Relaxed crystal structures

Ba3Ti2O7 (Fmm2), relaxed in HSE06:
{"group": "Fmm2", "cell": {"a": 5.685, "b": 21.152, "c": 5.708}, "sites": [["Ba", "4a", 0, 0, 0], ["Ba", "8c", 0, 0.1832, 0.0012], ["Ti", "8c", 0, 0.0949, 0.4875], ["O", "4a", 0, 0, 0.5167], ["O", "8c", 0, 0.1857, 0.5162], ["O", "16e", 0.244, 0.0945, 0.268]]}

SrTiO3 (I4/mcm), relaxed in HSE06:
{"group": "I4/mcm", "cell": {"a": 5.502, "c": 7.799}, "sites": [["Sr", "4b", 0, 0.5, 0.25], ["Ti", "4c", 0, 0, 0], ["O", "4a", 0, 0, 0.25], ["O", "8h", 0.235, 0.735, 0]]}

Ra3Ti2O7 (Fmm2), relaxed in HSE06:
{"group": "Fmm2", "cell": {"a": 5.834, "b": 21.515, "c": 5.885}, "sites": [["Ra", "4a", 0, 0, 0], ["Ra", "8c", 0, 0.1826, 0.0012], ["Ti", "8c", 0, 0.0936, 0.4808], ["O", "4a", 0, 0, 0.5219], ["O", "8c", 0, 0.1818, 0.5241], ["O", "16e", 0.2378, 0.0938, 0.2758]]}

Sr3Zr2O7 (Fmm2), relaxed in HSE06:
{"group": "Fmm2", "cell": {"a": 5.84, "b": 20.896, "c": 5.85}, "sites": [["Sr", "4a", 0, 0, 0], ["Sr", "8c", 0, 0.1866, 0.0164], ["Zr", "8c", 0, 0.1002, 0.5213], ["O", "4a", 0, 0, 0.5381], ["O", "8c", 0, 0.1991, 0.5323], ["O", "16e", 0.2521, 0.0985, 0.2777]]}

Sr3Zr2O7 (Cmc21), relaxed in HSE06:
{"group": "Cmc2_1", "cell": {"a": 20.855, "b": 5.816, "c": 5.819}, "sites": [["Sr", "4a", 0, 0.2463, 0.47], ["Sr", "8b", 0.1888, 0.2385, 0.526], ["Zr", "8b", 0.0991, 0.2515, -0.0014], ["O", "4a", 0, 0.319, 0.0138], ["O", "8b", 0.1969, 0.187, 0.977], ["O", "8b", 0.1115, 0.4637, 0.2837], ["O", "8b", 0.0849, 0.9654, 0.2123]]}

BaZrO3 (I4/mcm), relaxed in HSE06:
{"group": "I4/mcm", "cell": {"a": 5.927, "c": 8.386}, "sites": [["Ba", "4b", 0, 0.5, 0.25], ["Zr", "4c", 0, 0, 0], ["O", "4a", 0, 0, 0.25], ["O", "8h", 0.2425, 0.7425, 0]]}
